Relaxed point defects in BiAlB2O6 (C2)

Each is one defect in a periodic cell, named by the atoms that it adds and removes. Nearby atoms may have rearranged, and its site needn't be the most stable one. Unless it was free, the lattice is the bulk crystal's, which may come from another functional.

Si in place of one B atom (Al8B15Bi8O48Si, charge +1), loosely relaxed in r2SCAN+rVV10:
80
Lattice="0 -9.7087 0 -5.9822 -4.8543 -6.5281 9.616 -4.8543 -6.3368" pbc="T T T"
O 3.989 -15.544 -11.453
O 3.98 -10.768 -11.505
O 5.114 -17.257 -10.383
O 1.384 -14.63 -10.407
O 1.35 -9.808 -10.401
O 5.221 -12.36 -10.319
Bi -1.134 -8.763 -9.673
Bi 2.744 -16.065 -9.604
Bi 2.646 -11.315 -9.63
Bi 6.489 -8.961 -9.57
Bi 6.665 -13.773 -9.534
O 0.145 -12.29 -8.926
O 4.195 -14.763 -8.768
O 4.101 -9.979 -8.794
O -0.078 -7.13 -8.73
B -3.683 -13.968 -8.014
O -2.549 -13.141 -7.991
B 0.15 -11.426 -7.863
B -3.611 -8.974 -7.891
B 8.036 -6.664 -7.885
B 4.237 -13.796 -7.799
B 8.123 -11.452 -7.778
O 1.332 -10.682 -7.775
B 4.081 -9.012 -7.829
O -2.45 -8.174 -7.838
O 5.289 -8.313 -7.727
B 0.216 -6.342 -7.693
O 5.455 -13.154 -7.64
O 1.437 -5.753 -7.625
O -4.72 -13.621 -7.218
O 3.189 -13.343 -7.069
O -4.619 -8.66 -7.055
O 3.029 -8.6 -7.093
O 7.001 -6.246 -7.119
O -0.864 -11.161 -7.01
O 7.07 -11.011 -7.044
O -0.797 -5.964 -6.693
Al -2.216 -12.142 -6.562
Al -5.942 -9.629 -6.509
Al 2.02 -14.362 -6.352
Al 5.799 -11.965 -6.36
Al 1.774 -9.599 -6.448
Al -2.138 -7.218 -6.401
Al 5.718 -7.171 -6.441
O 0.594 -13.506 -5.897
O -3.454 -11.163 -5.878
O 0.48 -8.606 -5.867
O 8.324 -13.569 -5.821
O 4.492 -10.987 -5.764
O 8.358 -8.622 -5.791
O -3.389 -6.226 -5.789
O 4.445 -6.163 -5.834
O -1.94 -13.444 -5.374
Si -0.647 -4.693 -5.449
O 2.227 -10.686 -5.131
O -1.728 -8.332 -5.118
O 6.149 -8.208 -5.068
B -4.467 -11.473 -5.047
B 3.42 -11.402 -5.047
B -0.512 -9.012 -5.034
B 7.347 -8.918 -4.952
B -4.436 -6.606 -5.008
B 3.434 -6.544 -5.013
O 2.29 -5.751 -4.997
O 6.231 -12.927 -4.927
B 7.354 -4.064 -4.913
O 3.383 -12.43 -4.134
O 3.408 -7.57 -4.119
O -0.518 -5.45 -4.06
O -0.445 -9.924 -4.024
Bi 0.908 -11.4 -3.306
Bi 4.841 -8.888 -3.278
Bi 1.039 -6.577 -3.089
O -1.63 -2.716 -2.579
O 2.361 -10.116 -2.407
O -1.486 -7.581 -2.386
O 2.394 -5.062 -2.349
O -0.354 -1.165 -1.396
O -0.281 -5.9 -1.317
Al -0.02 -9.748 -0.055

Si in place of one B atom (Al8B15Bi8O48Si, charge -1), loosely relaxed in r2SCAN+rVV10:
80
Lattice="0 -9.7087 0 -5.9822 -4.8543 -6.5281 9.616 -4.8543 -6.3368" pbc="T T T"
Al 3.692 -19.299 -12.796
O 3.964 -15.532 -11.588
O 4.086 -10.703 -11.461
O 5.197 -17.143 -10.465
O 1.317 -14.784 -10.452
O 5.251 -12.441 -10.443
O 1.33 -9.991 -10.445
Bi 2.712 -16.251 -9.761
Bi -1.314 -13.656 -9.558
Bi 2.727 -11.335 -9.597
Bi 6.605 -8.803 -9.61
O 4.179 -14.919 -8.905
O 0.128 -12.128 -8.923
O 0.24 -7.685 -8.917
O 4.114 -9.913 -8.823
B 4.163 -13.966 -7.929
B -3.592 -13.654 -7.893
B -3.701 -9.038 -7.931
B 0.257 -6.728 -7.944
O 5.35 -13.25 -7.78
B 8.005 -11.47 -7.792
B 0.258 -11.321 -7.839
B 4.154 -9.015 -7.796
O -2.484 -8.374 -7.797
O 5.325 -8.253 -7.755
O 1.474 -6.049 -7.847
O -2.468 -12.813 -7.743
O 1.512 -10.715 -7.705
B 7.979 -6.502 -7.674
O 3.089 -13.581 -7.205
O -4.77 -8.625 -7.204
O -0.772 -6.331 -7.17
O -4.643 -13.446 -7.053
O 6.966 -11.156 -6.987
O -0.721 -10.89 -6.994
O 3.191 -8.702 -6.908
O 6.909 -6.167 -6.915
Al 1.8 -14.559 -6.6
Al -2.052 -7.256 -6.487
Al 5.699 -12.184 -6.414
Al -2.07 -11.786 -6.393
Al 9.534 -9.587 -6.393
Al 5.658 -7.206 -6.355
O 0.484 -13.519 -6.257
Al 1.889 -9.667 -6.321
O -3.336 -6.273 -5.882
O 4.396 -11.228 -5.822
O -3.375 -10.824 -5.79
O 8.243 -8.638 -5.757
O 4.371 -6.19 -5.808
O 0.643 -8.642 -5.703
O 8.392 -13.468 -5.609
O 6.097 -13.251 -5.062
B -4.429 -11.317 -5.093
O -1.614 -8.301 -5.123
B -4.363 -6.614 -5.07
O 2.145 -5.797 -5.131
O -1.737 -12.87 -5.049
B 3.403 -11.537 -4.962
O 2.246 -10.77 -4.994
B -0.431 -9.047 -4.978
O 6.025 -8.313 -5.034
B 3.334 -6.52 -5.008
B 7.224 -9.007 -4.933
B 7.317 -4.196 -4.907
Si -0.165 -3.649 -4.79
O 3.403 -12.491 -3.982
O -0.493 -10.016 -4.026
O 3.34 -7.415 -3.981
O -0.457 -5.084 -4.037
Bi -2.921 -8.967 -3.314
Bi 0.927 -11.47 -3.165
Bi 0.871 -6.508 -3.239
Bi 4.785 -4.182 -3.176
O -1.582 -7.551 -2.452
O 2.505 -9.613 -2.427
O 2.285 -5.141 -2.379
O -1.62 -2.613 -2.327
O -0.445 -5.86 -1.367
O -0.49 -10.615 -1.232

Si in place of one B atom (Al8B15Bi8O48Si, atomic moments summing to 0.7 μB), loosely relaxed in r2SCAN+rVV10:
80
Lattice="0 -9.7087 0 -5.9822 -4.8543 -6.5281 9.616 -4.8543 -6.3368" pbc="T T T"
O 3.948 -10.848 -11.481
O 3.95 -15.616 -11.446
O 5.1 -17.309 -10.352
O 1.392 -14.584 -10.433
O 5.197 -12.435 -10.284
O 1.366 -9.742 -10.348
Bi -1.079 -13.82 -9.692
Bi -1.121 -8.717 -9.665
Bi 2.654 -16.076 -9.584
Bi 2.574 -11.319 -9.568
Bi 6.492 -9.008 -9.561
Bi 6.667 -13.83 -9.533
O 0.142 -12.175 -8.946
O 4.165 -14.818 -8.764
O 4.083 -9.994 -8.771
O -0.193 -6.968 -8.849
B -3.703 -13.967 -7.979
O -2.616 -13.09 -7.972
B -3.59 -8.973 -7.878
B 8.053 -6.716 -7.917
B 0.061 -6.069 -7.862
B 4.219 -13.828 -7.823
B 8.163 -11.522 -7.819
B 0.125 -11.369 -7.849
B 4.093 -9.02 -7.813
O -2.45 -8.148 -7.811
O 1.383 -15.39 -7.692
O 1.305 -10.616 -7.727
O 5.315 -8.354 -7.696
O 5.456 -13.23 -7.64
O 6.998 -6.253 -7.203
O -4.728 -13.688 -7.147
O 3.16 -13.314 -7.146
O 7.09 -11.065 -7.112
O 3.044 -8.565 -7.091
O -0.889 -11.141 -6.98
O -4.597 -8.724 -7.025
O -0.836 -5.936 -6.664
Al -2.233 -12.137 -6.534
Al -5.923 -9.717 -6.528
Al 1.981 -14.318 -6.417
Al 5.814 -11.997 -6.41
Al 1.793 -9.541 -6.414
Al -2.122 -7.216 -6.358
Al 5.729 -7.152 -6.449
O 8.305 -13.647 -5.854
O 0.569 -13.468 -5.902
O 4.487 -11.028 -5.862
O 8.39 -8.676 -5.863
O 4.454 -6.133 -5.87
O -3.472 -11.181 -5.821
O 0.507 -8.575 -5.781
O -3.405 -6.275 -5.723
O -1.955 -13.445 -5.351
Si -0.65 -4.686 -5.441
B 3.447 -11.381 -5.074
O 2.262 -10.645 -5.121
O -1.733 -8.383 -5.113
O 6.256 -8.083 -5.063
O 2.298 -5.672 -5.055
B -4.497 -11.523 -5.01
B -0.504 -9.032 -5
B 7.385 -8.87 -4.988
B -4.463 -6.674 -4.965
B 3.466 -6.456 -4.991
O 6.253 -12.909 -4.947
B 7.358 -4.063 -4.912
O 3.399 -12.398 -4.15
O -0.48 -5.448 -4.055
O -0.445 -9.979 -4.022
O 3.442 -7.365 -3.995
Bi 0.96 -11.412 -3.31
Bi 1.176 -6.583 -3.173
O -1.608 -2.777 -2.598
O 2.367 -10.111 -2.38
O -1.466 -7.662 -2.413
O 2.431 -5.022 -2.372
O -0.33 -1.24 -1.391
O -0.239 -5.991 -1.33
Al -0.027 -0.125 -0.037

Si in place of one B atom (Al8B15Bi8O48Si, charge +1), loosely relaxed in HSE06:
80
Lattice="0 -9.7087 0 -5.9822 -4.8543 -6.5281 9.616 -4.8543 -6.3368" pbc="T T T"
O 3.996 -15.55 -11.458
O 3.983 -10.776 -11.51
O 5.132 -17.237 -10.375
O 1.407 -14.62 -10.392
O 1.366 -9.785 -10.383
O 5.236 -12.343 -10.319
Bi -1.144 -8.729 -9.665
Bi 2.757 -16.051 -9.611
Bi 2.645 -11.282 -9.634
Bi 6.49 -8.939 -9.569
Bi 6.668 -13.727 -9.539
O 0.131 -12.273 -8.939
O 4.191 -14.744 -8.783
O 4.094 -9.967 -8.809
O -0.106 -7.117 -8.72
B -3.697 -13.962 -8.013
O -2.563 -13.144 -7.983
B 0.148 -11.43 -7.867
B -3.623 -8.966 -7.889
B 8.029 -6.667 -7.886
B 4.242 -13.799 -7.801
B 8.116 -11.447 -7.774
O 1.327 -10.695 -7.773
B 4.084 -9.019 -7.832
O -2.463 -8.179 -7.827
O 5.451 -13.151 -7.65
O 5.287 -8.323 -7.729
B 0.211 -6.343 -7.688
O 1.436 -5.773 -7.626
O -4.726 -13.631 -7.21
O 3.205 -13.374 -7.053
O 3.04 -8.624 -7.087
O 7.005 -6.273 -7.103
O -0.858 -11.182 -7.008
O 7.076 -11.027 -7.022
O -4.621 -8.668 -7.044
O -0.793 -5.973 -6.685
Al -2.213 -12.153 -6.558
Al -5.943 -9.635 -6.511
Al 1.775 -9.611 -6.451
Al 2.025 -14.386 -6.357
Al 5.798 -11.979 -6.36
Al -2.14 -7.22 -6.398
Al 5.722 -7.194 -6.434
O 0.605 -13.522 -5.912
O -3.456 -11.179 -5.884
O 0.476 -8.624 -5.881
O 8.311 -13.593 -5.827
O 4.487 -11.007 -5.778
O 8.354 -8.641 -5.789
O -3.395 -6.233 -5.799
O 4.447 -6.192 -5.838
Si -0.636 -4.697 -5.458
O -1.932 -13.451 -5.373
O 2.234 -10.693 -5.136
O -1.717 -8.328 -5.119
O 6.153 -8.232 -5.066
B -4.462 -11.472 -5.049
B 3.424 -11.401 -5.047
B -0.507 -9.009 -5.039
B -4.433 -6.602 -5.011
B 3.442 -6.55 -5.011
O 2.302 -5.762 -5.001
O 6.229 -12.943 -4.931
B 7.353 -8.927 -4.944
B 7.352 -4.068 -4.91
O 3.397 -12.401 -4.111
O 3.421 -7.557 -4.102
O -0.501 -5.445 -4.064
O -0.437 -9.908 -4.026
Bi 0.908 -11.369 -3.31
Bi 4.836 -8.867 -3.268
Bi 1.043 -6.537 -3.085
O -1.646 -2.705 -2.584
O 2.337 -10.094 -2.417
O -1.502 -7.555 -2.394
O 2.369 -5.029 -2.363
O -0.368 -1.165 -1.402
O -0.293 -5.896 -1.32
Al -0.026 -0.05 -0.058

Si in place of one B atom (Al8B15Bi8O48Si, charge -1), relaxed in HSE06:
80
Lattice="0 -9.7087 0 -5.9822 -4.8543 -6.5281 9.616 -4.8543 -6.3368" pbc="T T T"
O 3.97 -15.541 -11.579
O 4.088 -10.715 -11.466
O 5.206 -17.13 -10.45
O 1.332 -14.767 -10.446
O 5.269 -12.419 -10.43
O 1.344 -9.973 -10.436
Bi 2.713 -16.206 -9.757
Bi -1.325 -13.63 -9.555
Bi 2.722 -11.319 -9.602
Bi 6.601 -8.777 -9.61
O 4.165 -14.898 -8.914
O 0.112 -12.13 -8.919
O 0.222 -7.643 -8.925
O 4.097 -9.906 -8.83
B 4.166 -13.964 -7.927
B -3.599 -13.66 -7.903
B -3.702 -9.029 -7.928
B 0.251 -6.705 -7.94
O 5.352 -13.259 -7.779
B 8.012 -11.479 -7.791
B 0.246 -11.327 -7.841
B 4.147 -9.022 -7.798
O -2.49 -8.364 -7.798
O 5.317 -8.271 -7.751
O 1.466 -6.034 -7.845
O -2.473 -12.833 -7.738
O 1.494 -10.717 -7.719
B 7.969 -6.513 -7.678
O 3.106 -13.592 -7.189
O -4.763 -8.643 -7.187
O -0.771 -6.327 -7.157
O -4.643 -13.477 -7.058
O 6.979 -11.179 -6.981
O -0.724 -10.911 -6.987
O 3.187 -8.723 -6.91
O 6.91 -6.193 -6.908
Al 1.809 -14.558 -6.59
Al -5.927 -14.465 -6.467
Al -2.053 -7.255 -6.486
Al 5.704 -12.193 -6.413
Al -2.073 -11.806 -6.391
Al 9.539 -9.603 -6.388
Al 5.658 -7.227 -6.353
Al 1.878 -9.681 -6.333
O 0.503 -13.515 -6.237
O -3.338 -6.281 -5.881
O 4.397 -11.241 -5.827
O -3.381 -10.85 -5.797
O 8.242 -8.66 -5.767
O 4.364 -6.217 -5.824
O 0.634 -8.66 -5.717
O 8.388 -13.491 -5.621
O 6.105 -13.254 -5.058
B -4.427 -11.321 -5.085
O -1.61 -8.301 -5.126
B -4.36 -6.612 -5.068
O 2.156 -5.802 -5.13
O -1.74 -12.885 -5.048
B 3.404 -11.542 -4.974
O 2.243 -10.791 -5.015
B -0.435 -9.05 -4.988
O 6.034 -8.323 -5.032
B 3.341 -6.519 -5.006
B 7.23 -9.008 -4.935
B 7.322 -4.196 -4.908
Si -0.163 -3.633 -4.782
O 3.411 -12.478 -3.984
O -0.491 -10.013 -4.038
O 3.359 -7.387 -3.965
O -0.422 -5.052 -4.004
Bi -2.922 -8.942 -3.315
Bi 0.923 -11.439 -3.174
Bi 0.888 -6.485 -3.231
Bi 4.787 -4.148 -3.171
O 2.494 -9.586 -2.454
O -1.589 -7.537 -2.464
O 2.279 -5.116 -2.384
O -1.643 -2.605 -2.341
O -0.438 -5.881 -1.357
O -0.502 -0.925 -1.236

Si in place of one B atom (Al8B15Bi8O48Si, atomic moments summing to 0.7 μB), loosely relaxed in HSE06:
80
Lattice="0 -9.7087 0 -5.9822 -4.8543 -6.5281 9.616 -4.8543 -6.3368" pbc="T T T"
O 3.953 -10.821 -11.511
O 3.971 -15.535 -11.425
O 5.127 -17.216 -10.353
O 1.401 -14.62 -10.407
O 1.348 -9.855 -10.384
O 5.22 -12.384 -10.323
Bi 6.519 -8.962 -9.672
Bi 2.725 -16.04 -9.592
Bi 2.633 -11.345 -9.628
Bi -1.155 -8.74 -9.572
Bi 6.678 -13.735 -9.502
O 0.12 -12.301 -8.927
O 4.142 -14.717 -8.777
O 4.088 -10.029 -8.827
O -0.032 -7.092 -8.77
O -2.632 -13.054 -8.071
B 0.147 -11.435 -7.873
B 4.098 -9.074 -7.859
B 8.061 -6.724 -7.932
B 4.198 -13.767 -7.804
O 1.336 -10.715 -7.778
O 5.309 -8.4 -7.759
B 0.193 -6.268 -7.753
B 8.083 -11.452 -7.706
B -3.432 -9.024 -7.743
O -2.39 -8.073 -7.739
O 1.41 -15.398 -7.629
O 5.417 -13.153 -7.625
O -4.723 -13.656 -7.173
O 7.008 -6.315 -7.203
O 3.143 -13.29 -7.102
O -4.561 -8.715 -7.073
O 3.054 -8.667 -7.112
O -0.845 -11.165 -7.013
O 7.047 -11.032 -6.943
O -0.849 -5.869 -6.826
Al -2.306 -12.019 -6.672
Al -5.913 -9.619 -6.492
Al 1.781 -9.63 -6.452
Al 5.746 -7.241 -6.502
Al 1.984 -14.3 -6.36
Al 5.786 -12.013 -6.314
Al -2.08 -7.143 -6.288
O 4.51 -6.178 -5.957
O 0.469 -8.656 -5.888
O 8.289 -13.656 -5.823
O 0.551 -13.53 -5.801
O -3.47 -11.089 -5.819
O 8.392 -8.61 -5.765
O -3.424 -6.228 -5.775
O 4.496 -11.031 -5.71
O -2.016 -13.335 -5.491
Si -0.777 -4.651 -5.527
O 2.23 -10.729 -5.144
O -1.699 -8.328 -5.067
O 6.172 -8.225 -5.095
B 3.518 -6.485 -5.096
B -4.474 -11.434 -5.005
B 3.42 -11.427 -5.005
B -0.494 -9.026 -5.013
B 7.367 -8.92 -4.953
B -4.455 -6.629 -5.001
O 2.445 -5.621 -5.037
O 6.215 -13.001 -4.913
B 7.33 -4.128 -4.902
O -0.924 -5.601 -4.274
O 3.47 -7.516 -4.222
O 3.38 -12.419 -4.057
O -0.445 -9.966 -4.037
Bi 0.925 -11.401 -3.305
Bi 4.777 -8.833 -3.307
Bi 1.02 -6.139 -3.12
O -1.581 -2.789 -2.61
O 2.308 -10.042 -2.461
O -1.555 -7.574 -2.308
O 2.809 -5.245 -1.992
B 2.235 -9.047 -1.536
O -0.348 -1.213 -1.404
O -0.347 -5.882 -1.257
Al -0.029 -0.084 -0.061
